Relaxed structures from a DFT study of an N vacancy near the interface of Si3N4 on Si(001)

They can include metastable forms and reference structures, such as a clean host or a free molecule. Learned potentials proposed many of the starting structures, and made any amorphous part.

A reaction's end (H20N71Si163, charge +1), relaxed in r2SCAN:
254
Lattice="11.5491 0 0 0 11.5491 0 0.5542 0.4135 28.1478" pbc="T T T"
N 6.828 3.547 0.011
N 11.373 5.024 0.103
Si 6.584 8.966 0.054
N 6.555 10.654 0.104
H 0.11 5.969 0.332
N 4.047 3.909 0.515
N 4.15 0.233 0.556
Si 9.707 0.457 0.758
Si 9.912 4.537 1.017
Si 9.738 8.469 0.963
Si 2.472 3.455 1.173
Si 2.543 11.519 1.229
Si 5.656 3.793 1.256
Si 2.819 7.728 1.321
Si 5.64 11.423 1.399
Si 5.218 7.838 1.542
Si 9.963 2.344 2.221
Si 2.125 5.671 2.35
Si 9.765 6.392 2.382
Si 5.888 5.817 2.522
Si 9.64 10.21 2.467
Si 5.997 1.905 2.593
Si 2.163 9.638 2.57
Si 2.254 1.79 2.713
Si 5.715 9.686 2.921
Si 8.037 2.15 3.736
Si 0.18 6.055 3.705
Si 0.191 2.137 3.798
Si 7.872 6.055 3.783
Si 0.099 9.886 3.765
Si 3.963 5.774 3.893
Si 7.828 9.851 3.939
Si 4.138 1.927 4.058
Si 3.838 9.737 4.214
Si 0.172 4.105 5.111
Si 7.924 4.076 5.118
Si 0.158 7.928 5.142
Si 0.157 0.217 5.203
Si 7.89 0.261 5.231
Si 7.846 7.895 5.242
Si 4.036 3.925 5.302
Si 3.94 7.705 5.319
Si 3.996 0.119 5.495
Si 9.819 4.058 6.519
Si 9.801 0.174 6.608
Si 2.052 4.029 6.564
Si 6.01 4.028 6.558
Si 2.011 7.848 6.615
Si 5.921 7.841 6.598
Si 9.8 7.862 6.555
Si 2.005 0.199 6.694
Si 6.004 0.182 6.684
Si 9.799 2.149 7.918
Si 9.799 5.949 7.936
Si 5.965 2.144 7.978
Si 2.026 2.152 7.987
Si 2.04 5.931 7.96
Si 5.954 5.93 7.954
Si 2.053 9.765 7.981
Si 5.956 9.755 7.977
Si 9.793 9.765 7.958
Si 7.895 2.149 9.315
Si 11.672 2.15 9.349
Si 3.996 2.153 9.294
Si 7.87 5.946 9.309
Si 11.695 5.931 9.338
Si 3.996 5.955 9.284
Si 7.867 9.737 9.341
Si 4.004 9.773 9.309
Si 11.7 9.743 9.358
Si 3.999 0.185 10.596
Si 7.872 0.183 10.601
Si 11.696 0.176 10.627
Si 3.985 4.068 10.68
Si 7.863 4.066 10.712
Si 11.696 4.059 10.742
Si 3.998 7.843 10.699
Si 7.848 7.815 10.736
Si 11.706 7.814 10.749
Si 5.932 0.222 11.922
Si 2.084 0.206 11.955
Si 5.9 4.083 12.044
Si 9.777 11.672 11.966
Si 2.094 4.077 12.092
Si 9.775 4.068 12.091
Si 2.101 7.827 12.118
Si 5.898 7.828 12.104
Si 9.767 7.778 12.103
Si 5.862 2.124 13.314
Si 9.773 2.058 13.271
Si 9.768 9.753 13.344
Si 2.056 9.854 13.322
Si 5.959 9.872 13.28
Si 2.12 2.103 13.353
Si 2.12 5.926 13.596
Si 5.862 5.909 13.562
Si 9.775 5.915 13.59
Si 7.824 2.011 14.544
Si 11.697 2.025 14.59
Si 4.025 10.024 14.569
Si 7.846 9.745 14.682
Si 11.683 9.768 14.692
Si 4.002 2.188 14.786
Si 7.788 5.84 14.926
Si 11.738 5.929 14.974
Si 4.002 5.919 15.112
Si 4.119 8.215 15.958
Si 7.822 11.715 15.953
Si 11.6 11.709 15.991
Si 3.986 0.282 16.127
Si 7.817 3.734 16.092
Si 11.659 3.804 16.085
Si 7.773 7.867 16.142
Si 11.84 7.978 16.234
Si 3.954 3.791 16.574
H 9.616 9.792 17.148
Si 9.672 0.678 17.299
Si 9.749 3.15 17.286
Si 9.749 8.3 17.298
Si 2.366 8.684 17.383
Si 5.989 11.683 17.411
Si 1.938 11.786 17.361
Si 5.907 8.515 17.451
Si 6.122 3.194 17.665
Si 1.735 3.312 17.71
N 6.044 10.108 18.198
N 2.12 10.258 18.241
N 1.486 1.625 18.425
N 6.223 1.53 18.495
N 2.782 7.449 18.559
H 6.371 6.591 18.719
N 5.671 7.329 18.704
N 9.748 3.994 18.884
N 1.287 4.546 18.939
H 11.581 7.249 18.915
H 6.794 10.074 18.9
N 6.596 4.296 18.983
Si 4.199 6.819 19.387
Si 9.938 11.139 19.413
N 4.009 5.086 19.462
Si 1.359 7.39 19.541
N 11.17 9.899 19.452
Si 9.867 8.697 19.603
Si 8.181 4.044 19.696
Si 11.286 4.254 19.739
Si 1.29 10.194 19.785
Si 0.747 1.363 20.042
H 3.298 2.672 20.146
H 2.563 2.826 20.086
N 8.77 10.042 20.111
Si 5.332 4.252 20.235
Si 2.449 4.93 20.238
N 10.667 0.797 20.33
Si 6.361 1.645 20.257
H 10.047 1.572 20.542
N 11.954 2.913 20.633
N 1.668 8.784 20.562
N 7.74 2.616 20.662
N 5.018 2.642 20.775
N 1.748 6.382 20.812
H 4.079 10.043 20.836
N 1.706 11.61 20.794
N 9.34 7.738 20.982
H 6.201 8.584 21.033
N 8.366 5.032 21.113
N 4.209 7.205 21.16
N 10.931 5.067 21.267
N 5.974 0.477 21.498
Si 2.639 7.773 21.499
H 6.567 5.703 21.584
Si 8.402 9.185 21.587
N 5.779 5.073 21.69
Si 9.581 6.135 21.683
N 6.684 9.133 21.743
N 4.04 10.188 21.848
N 3.078 4.54 21.856
Si 11.143 3.468 22.003
Si 8.226 3.58 22.031
Si 4.723 1.595 22.16
Si 4.348 5.799 22.23
Si 2.848 11.45 22.175
Si 5.741 10.472 22.271
N 9.712 2.752 22.396
H 11.632 8.613 22.396
H 11.04 11.581 22.773
N 11.341 7.881 23.038
Si 2.111 4.077 23.123
N 2.463 8.028 23.106
N 0.724 3.154 23.219
N 9.022 9.527 23.216
N 9.298 6.396 23.423
N 5.31 1.96 23.797
N 7.957 3.806 23.756
Si 9.848 8.063 23.825
N 2.183 10.837 23.77
N 10.92 11.545 23.787
N 8.199 0.932 23.857
Si 9.068 2.408 23.937
Si 1.156 7.369 23.888
N 4.325 6.008 23.962
N 6.059 10.773 23.982
N 1.522 5.663 24.072
Si 9.249 11.079 24.162
H 4.473 7.885 24.283
Si 2.707 9.218 24.302
Si 6.546 0.848 24.416
N 3.025 3.641 24.454
Si 8.425 5.321 24.51
H 0.812 5.216 24.721
N 4.321 8.788 24.723
Si 0.851 11.527 24.725
Si 11.948 2.734 24.848
N 7.105 6.309 24.942
Si 4.4 2.786 25.044
Si 3.036 5.311 24.955
N 10.257 2.518 25.097
Si 5.582 5.631 25.071
N 1.427 8.334 25.302
Si 5.574 9.751 25.298
N 1.297 1.488 25.498
N 10.121 8.387 25.544
N 5.174 4.141 25.792
N 8.836 10.84 25.84
N 11.962 4.117 25.886
N 9.133 4.885 26.047
N 11.982 10.664 26.094
N 6.561 1.003 26.156
Si 11.695 8.996 26.241
N 3.9 1.729 26.299
Si 10.319 3.729 26.284
N 7.005 8.846 26.288
Si 8.848 9.232 26.351
Si 6.822 7.091 26.494
N 4.745 10.581 26.506
N 2.828 5.442 26.633
N 5.259 6.494 26.622
Si 2.294 1.715 26.936
Si 7.999 0.399 27.006
Si 5.025 0.635 26.986
H 4.041 10.036 26.987
Si 1.409 4.581 27.199
Si 4.483 5.07 27.154
H 10.357 3.247 27.66
Si 8.589 5.081 27.718
N 7.841 6.601 27.736
Si 12.006 11.06 27.781
N 9.029 1.353 27.864
N 2.066 3.183 27.926
H 2.995 8.325 28.037
N 11.616 9.24 27.999
N 2.03 11.885 27.983
H 7.712 2.991 28.085
H 8.441 7.321 28.123
N 8.866 9.025 28.06

A reaction's end (H20N71Si163, charge +1), relaxed in r2SCAN:
254
Lattice="11.5491 0 0 0 11.5491 0 0.5542 0.4135 28.1478" pbc="T T T"
N 6.851 3.529 0.018
N 11.393 5.028 0.075
Si 6.569 8.949 0.06
N 6.547 10.639 0.107
H 0.11 5.985 0.274
N 4.036 3.92 0.466
N 4.153 0.206 0.573
Si 9.706 0.458 0.795
Si 9.924 4.551 0.982
Si 9.721 8.464 0.978
Si 2.474 3.46 1.155
Si 5.642 3.793 1.219
Si 2.545 11.513 1.247
Si 2.813 7.726 1.326
Si 5.646 11.411 1.414
Si 5.209 7.828 1.548
Si 9.966 2.364 2.22
Si 2.124 5.666 2.345
Si 9.768 6.385 2.375
Si 5.884 5.803 2.511
Si 9.629 10.206 2.483
Si 5.992 1.913 2.58
Si 2.16 9.633 2.581
Si 2.264 1.802 2.71
Si 5.719 9.675 2.93
Si 8.035 2.16 3.727
Si 0.182 6.054 3.702
Si 0.198 2.144 3.792
Si 7.872 6.048 3.773
Si 0.096 9.884 3.77
Si 3.965 5.77 3.889
Si 7.825 9.847 3.956
Si 4.144 1.929 4.058
Si 3.841 9.733 4.221
Si 0.179 4.107 5.111
Si 7.927 4.077 5.118
Si 0.163 7.925 5.143
Si 0.162 0.222 5.199
Si 7.891 0.269 5.229
Si 7.851 7.885 5.242
Si 4.044 3.926 5.302
Si 3.947 7.699 5.319
Si 4.003 0.12 5.495
Si 9.825 4.059 6.518
Si 9.806 0.179 6.604
Si 2.06 4.031 6.564
Si 6.017 4.031 6.561
Si 2.018 7.847 6.613
Si 5.928 7.838 6.6
Si 9.806 7.858 6.555
Si 2.01 0.201 6.69
Si 6.01 0.186 6.686
Si 9.808 2.151 7.917
Si 9.809 5.949 7.937
Si 5.973 2.147 7.98
Si 2.036 2.153 7.987
Si 2.051 5.932 7.959
Si 5.964 5.932 7.959
Si 2.063 9.767 7.975
Si 5.967 9.755 7.974
Si 9.802 9.767 7.952
Si 4.005 2.156 9.295
Si 7.906 2.151 9.316
Si 11.683 2.152 9.349
Si 7.883 5.949 9.312
Si 11.708 5.933 9.336
Si 4.005 5.958 9.285
Si 7.879 9.739 9.339
Si 4.015 9.775 9.306
Si 11.712 9.745 9.352
Si 4.013 0.186 10.595
Si 7.886 0.184 10.601
Si 11.711 0.176 10.624
Si 3.996 4.072 10.68
Si 7.877 4.069 10.713
Si 11.712 4.062 10.74
Si 4.011 7.847 10.698
Si 7.867 7.82 10.739
Si 11.723 7.818 10.745
Si 5.946 0.224 11.921
Si 2.098 0.206 11.955
Si 5.912 4.088 12.043
Si 9.793 11.673 11.964
Si 2.107 4.082 12.094
Si 9.793 4.075 12.088
Si 2.115 7.832 12.119
Si 5.914 7.831 12.1
Si 9.792 7.785 12.105
Si 2.138 2.105 13.349
Si 5.879 2.128 13.31
Si 9.799 2.062 13.261
Si 2.073 9.857 13.327
Si 5.976 9.872 13.278
Si 9.793 9.759 13.35
Si 2.137 5.932 13.598
Si 5.88 5.916 13.56
Si 9.798 5.921 13.59
Si 7.85 2.022 14.528
Si 11.718 2.029 14.588
Si 4.045 10.025 14.57
Si 7.864 9.74 14.677
Si 11.706 9.781 14.708
Si 4.02 2.192 14.782
Si 7.81 5.851 14.92
Si 11.758 5.929 14.981
Si 4.022 5.928 15.111
Si 7.859 11.721 15.923
Si 4.123 8.223 15.972
Si 11.636 11.729 16.011
Si 4.017 0.286 16.123
Si 7.86 3.746 16.074
Si 11.697 3.798 16.091
Si 7.778 7.87 16.151
Si 11.842 7.981 16.241
Si 3.989 3.803 16.561
H 9.627 9.801 17.151
Si 9.688 0.681 17.29
Si 9.782 3.152 17.284
Si 9.752 8.31 17.309
Si 2.357 8.685 17.389
Si 6.039 11.703 17.381
Si 1.984 11.798 17.381
Si 5.914 8.532 17.461
Si 6.169 3.209 17.634
Si 1.792 3.323 17.713
N 6.081 10.135 18.181
N 2.107 10.259 18.254
N 6.303 1.55 18.458
N 1.608 1.651 18.475
N 2.776 7.455 18.564
N 5.665 7.382 18.748
H 6.397 6.681 18.824
N 9.78 3.987 18.887
N 1.313 4.549 18.926
H 11.585 7.241 18.934
H 6.829 10.1 18.886
N 6.621 4.317 18.956
H 4.083 11.547 19.224
H 3.926 0.69 19.441
N 4.001 5.106 19.431
Si 4.189 6.839 19.4
Si 9.94 11.164 19.411
N 11.159 9.91 19.475
Si 1.364 7.381 19.558
Si 9.85 8.717 19.617
Si 8.199 4.062 19.682
Si 11.312 4.26 19.747
Si 1.274 10.175 19.792
Si 0.782 1.391 20.04
N 8.768 10.077 20.127
Si 6.383 1.671 20.22
Si 5.328 4.265 20.175
Si 2.444 4.929 20.229
N 10.687 0.861 20.266
H 10.069 1.641 20.466
N 7.764 2.63 20.649
N 0.508 2.943 20.648
N 1.678 8.775 20.575
N 5.006 2.652 20.68
N 1.747 6.363 20.829
N 1.655 11.595 20.83
H 4.061 10.25 20.859
N 9.318 7.758 20.986
H 6.177 8.686 20.987
N 8.381 5.051 21.097
N 4.177 7.17 21.19
N 10.951 5.072 21.267
N 5.964 0.544 21.51
Si 2.606 7.74 21.542
H 6.548 5.683 21.589
Si 8.38 9.21 21.598
N 5.766 5.04 21.659
Si 9.594 6.15 21.684
N 6.652 9.202 21.727
N 3.067 4.4 21.788
N 4.021 10.33 21.878
Si 11.238 3.49 22.03
Si 8.277 3.591 22.008
Si 4.795 1.743 22.152
Si 4.315 5.719 22.209
Si 2.697 11.393 22.226
Si 5.743 10.544 22.302
N 9.776 2.782 22.374
H 11.6 8.77 22.493
Si 2.494 3.212 22.838
H 11.032 11.585 22.793
N 11.322 7.972 23.054
N 2.433 8.088 23.128
N 0.833 3.009 23.192
N 8.981 9.532 23.232
N 9.301 6.409 23.422
N 7.981 3.797 23.72
N 8.219 0.936 23.846
N 5.358 1.962 23.807
Si 9.831 8.077 23.837
N 2.151 10.86 23.813
N 10.908 11.517 23.804
Si 9.102 2.407 23.902
N 4.232 5.93 23.913
Si 1.119 7.434 23.933
N 6.077 10.788 24.002
N 1.373 5.785 24.086
H 4.468 7.907 24.231
Si 9.236 11.072 24.176
Si 6.582 0.854 24.435
N 3.086 3.513 24.374
Si 2.704 9.231 24.351
Si 8.4 5.319 24.486
H 0.616 5.285 24.551
N 4.334 8.798 24.698
Si 11.991 2.732 24.838
Si 2.838 5.212 24.756
Si 0.806 11.543 24.777
N 7.05 6.292 24.884
Si 5.51 5.622 25.022
N 10.287 2.509 25.057
Si 4.462 2.772 25.088
N 1.422 8.435 25.332
Si 5.588 9.745 25.302
N 1.308 1.483 25.528
N 10.109 8.393 25.559
N 5.243 4.117 25.782
N 8.812 10.831 25.848
N 11.958 4.083 25.881
N 9.122 4.875 26.013
N 11.903 10.71 26.143
N 6.57 1.004 26.172
Si 10.316 3.717 26.248
N 3.92 1.723 26.33
N 6.989 8.83 26.278
Si 11.671 9.034 26.271
Si 6.777 7.067 26.448
Si 8.826 9.221 26.36
N 2.824 5.322 26.484
N 4.74 10.572 26.501
N 5.203 6.496 26.568
Si 5.036 0.618 27.006
Si 2.303 1.711 26.958
H 4.07 10.013 27.014
Si 8.001 11.937 27.024
Si 4.453 5.043 27.077
Si 1.416 4.568 27.159
H 10.295 3.242 27.627
Si 8.587 5.074 27.687
N 7.805 6.58 27.685
Si 11.995 11.075 27.829
N 9.034 1.331 27.885
N 2.051 3.178 27.939
H 2.99 8.327 28.041
N 11.605 9.249 28.029
N 2.034 11.877 28.001
H 7.745 2.974 28.113
H 8.392 7.309 28.079
N 8.847 9.003 28.067

A reaction's end (H20N71Si163, charge +1), relaxed in r2SCAN:
254
Lattice="11.5491 0 0 0 11.5491 0 0.5542 0.4135 28.1478" pbc="T T T"
N 6.863 3.534 0.028
N 11.405 5.035 0.116
Si 6.566 8.944 0.059
N 6.537 10.631 0.104
H 0.161 5.969 0.36
N 4.046 3.901 0.471
N 4.145 0.216 0.552
Si 9.708 0.461 0.793
Si 9.92 4.571 0.996
Si 9.724 8.477 0.971
Si 2.485 3.444 1.155
Si 5.649 3.791 1.226
Si 2.536 11.517 1.225
Si 2.813 7.719 1.325
Si 5.635 11.413 1.401
Si 5.208 7.826 1.55
Si 9.961 2.371 2.218
Si 2.132 5.657 2.349
Si 9.771 6.404 2.384
Si 5.886 5.805 2.514
Si 9.635 10.212 2.482
Si 5.991 1.908 2.58
Si 2.159 9.635 2.567
Si 2.26 1.791 2.709
Si 5.713 9.68 2.923
Si 8.033 2.158 3.727
Si 0.188 6.056 3.704
Si 0.194 2.145 3.789
Si 7.873 6.055 3.776
Si 0.101 9.884 3.768
Si 3.968 5.77 3.893
Si 7.823 9.853 3.947
Si 4.142 1.925 4.056
Si 3.836 9.735 4.214
Si 0.18 4.107 5.11
Si 7.927 4.079 5.115
Si 0.167 7.927 5.143
Si 0.162 0.222 5.197
Si 7.892 0.269 5.228
Si 7.85 7.892 5.241
Si 4.044 3.923 5.302
Si 3.947 7.703 5.318
Si 4.003 0.118 5.495
Si 9.825 4.059 6.516
Si 9.807 0.177 6.602
Si 2.06 4.031 6.564
Si 6.018 4.032 6.56
Si 2.02 7.848 6.615
Si 5.928 7.842 6.599
Si 9.807 7.861 6.551
Si 2.011 0.202 6.69
Si 6.01 0.185 6.686
Si 9.81 2.151 7.915
Si 9.809 5.95 7.933
Si 5.976 2.148 7.979
Si 2.037 2.153 7.986
Si 2.052 5.932 7.96
Si 5.966 5.934 7.957
Si 2.064 9.768 7.977
Si 5.969 9.757 7.977
Si 9.804 9.768 7.952
Si 4.007 2.156 9.293
Si 7.908 2.151 9.315
Si 11.683 2.151 9.347
Si 11.707 5.933 9.335
Si 4.008 5.958 9.286
Si 7.886 5.951 9.31
Si 7.882 9.74 9.341
Si 4.016 9.776 9.307
Si 11.712 9.746 9.353
Si 4.015 0.188 10.594
Si 7.89 0.185 10.601
Si 11.711 0.177 10.625
Si 3.999 4.071 10.68
Si 7.881 4.069 10.711
Si 11.711 4.061 10.739
Si 4.014 7.848 10.699
Si 7.872 7.821 10.74
Si 11.723 7.817 10.744
Si 5.949 0.225 11.919
Si 2.1 0.207 11.953
Si 5.918 4.086 12.04
Si 9.795 11.675 11.967
Si 2.108 4.08 12.09
Si 9.795 4.072 12.091
Si 2.115 7.831 12.117
Si 5.918 7.832 12.1
Si 9.796 7.786 12.109
Si 2.137 2.105 13.347
Si 5.884 2.127 13.31
Si 9.798 2.061 13.27
Si 2.074 9.858 13.322
Si 5.981 9.874 13.277
Si 9.799 9.762 13.354
Si 2.137 5.929 13.594
Si 5.884 5.913 13.557
Si 9.802 5.919 13.593
Si 7.848 2.014 14.538
Si 11.721 2.032 14.594
Si 4.046 10.019 14.563
Si 7.869 9.74 14.68
Si 11.714 9.792 14.712
Si 4.02 2.195 14.776
Si 7.812 5.847 14.921
Si 11.763 5.929 14.985
Si 4.024 5.922 15.102
Si 7.863 11.713 15.939
Si 4.138 8.211 15.958
Si 11.648 11.738 16.026
Si 4.015 0.284 16.109
Si 7.849 3.743 16.081
Si 11.696 3.798 16.101
Si 7.786 7.866 16.15
Si 11.855 7.987 16.234
Si 3.974 3.804 16.556
H 9.633 9.809 17.136
Si 9.697 0.691 17.304
Si 9.775 3.153 17.286
Si 9.763 8.319 17.294
Si 2.005 0.262 17.394
Si 2.381 8.682 17.377
Si 6.021 11.673 17.372
Si 5.917 8.51 17.461
Si 6.137 3.211 17.628
Si 1.79 3.325 17.732
N 6.066 10.113 18.187
N 2.156 10.262 18.241
N 6.252 1.53 18.442
N 1.634 1.655 18.509
N 2.782 7.452 18.559
N 5.666 7.345 18.734
H 6.381 6.624 18.782
N 9.767 3.981 18.888
N 1.298 4.542 18.94
H 11.587 7.286 18.905
H 6.82 10.083 18.885
N 6.585 4.291 18.968
N 3.985 5.079 19.431
Si 4.188 6.815 19.398
N 11.19 9.914 19.439
Si 9.978 11.176 19.424
Si 1.362 7.404 19.542
Si 9.877 8.723 19.598
Si 8.181 4.055 19.675
Si 11.299 4.252 19.755
Si 1.305 10.176 19.761
Si 0.827 1.401 20.089
N 8.807 10.086 20.13
Si 6.404 1.633 20.176
Si 5.298 4.236 20.206
Si 2.426 4.95 20.247
N 10.74 0.837 20.316
H 10.127 1.599 20.588
N 7.75 2.619 20.631
N 1.698 8.791 20.574
N 5.011 2.597 20.726
N 0.495 2.954 20.698
N 1.705 6.384 20.812
H 4.117 9.86 20.83
N 1.726 11.566 20.816
N 9.343 7.758 20.965
H 6.224 8.562 21.018
N 8.35 5.048 21.088
N 10.913 5.087 21.249
N 4.168 7.164 21.175
N 6.072 0.461 21.476
Si 2.598 7.724 21.539
H 6.533 5.66 21.587
Si 8.422 9.198 21.586
N 5.743 5.029 21.674
Si 9.569 6.153 21.667
N 6.706 9.122 21.72
N 3.056 4.502 21.811
N 4.092 10.128 21.813
Si 11.173 3.534 22.049
Si 8.247 3.588 22.002
Si 5.025 1.668 22.156
H 2.558 2.088 22.164
Si 4.294 5.73 22.222
Si 2.743 11.132 22.158
Si 5.778 10.452 22.265
H 3.678 0.864 22.37
N 9.733 2.766 22.364
H 11.602 8.757 22.494
Si 2.343 3.353 22.832
H 11.026 11.601 22.76
N 11.322 7.966 23.062
N 2.431 8.05 23.134
N 8.999 9.535 23.224
N 0.696 3.258 23.289
N 9.28 6.415 23.407
N 7.959 3.804 23.717
N 8.214 0.924 23.841
N 5.389 1.963 23.804
Si 9.828 8.073 23.836
N 2.169 10.796 23.775
N 10.919 11.531 23.773
Si 9.075 2.41 23.905
N 4.231 5.95 23.932
Si 1.109 7.421 23.946
N 6.063 10.762 23.976
N 1.364 5.789 24.148
Si 9.252 11.073 24.166
N 3.065 3.538 24.349
H 4.473 7.865 24.257
Si 6.59 0.817 24.442
Si 2.711 9.184 24.368
Si 8.385 5.328 24.483
H 0.608 5.271 24.589
N 4.338 8.761 24.718
Si 0.825 11.542 24.734
Si 2.843 5.22 24.784
Si 11.931 2.76 24.865
N 7.041 6.303 24.888
Si 5.505 5.623 25.03
N 10.233 2.496 25.09
Si 4.433 2.786 25.05
N 1.424 8.423 25.343
Si 5.582 9.73 25.298
N 1.306 1.496 25.475
N 10.108 8.39 25.556
N 5.229 4.11 25.773
N 8.819 10.829 25.84
N 11.91 4.062 25.965
N 9.101 4.892 26.011
N 11.917 10.716 26.109
N 6.568 0.983 26.166
N 3.912 1.715 26.285
Si 10.262 3.708 26.279
N 6.987 8.83 26.279
Si 11.671 9.041 26.26
Si 8.826 9.219 26.356
N 2.819 5.318 26.512
Si 6.772 7.066 26.455
N 4.728 10.57 26.484
N 5.206 6.482 26.586
Si 2.299 1.716 26.924
Si 5.023 0.618 26.985
H 4.061 10.011 27
Si 8 11.925 27.024
Si 4.451 5.029 27.085
Si 1.407 4.566 27.191
H 10.168 3.237 27.654
Si 8.588 5.09 27.693
N 7.799 6.591 27.698
Si 11.992 11.088 27.8
N 9.022 1.316 27.896
N 2.064 3.166 27.939
H 2.989 8.314 28.04
N 11.598 9.27 28.012
N 2.031 11.883 27.971
H 7.756 2.98 28.118
H 8.395 7.319 28.08
N 8.847 9.008 28.064
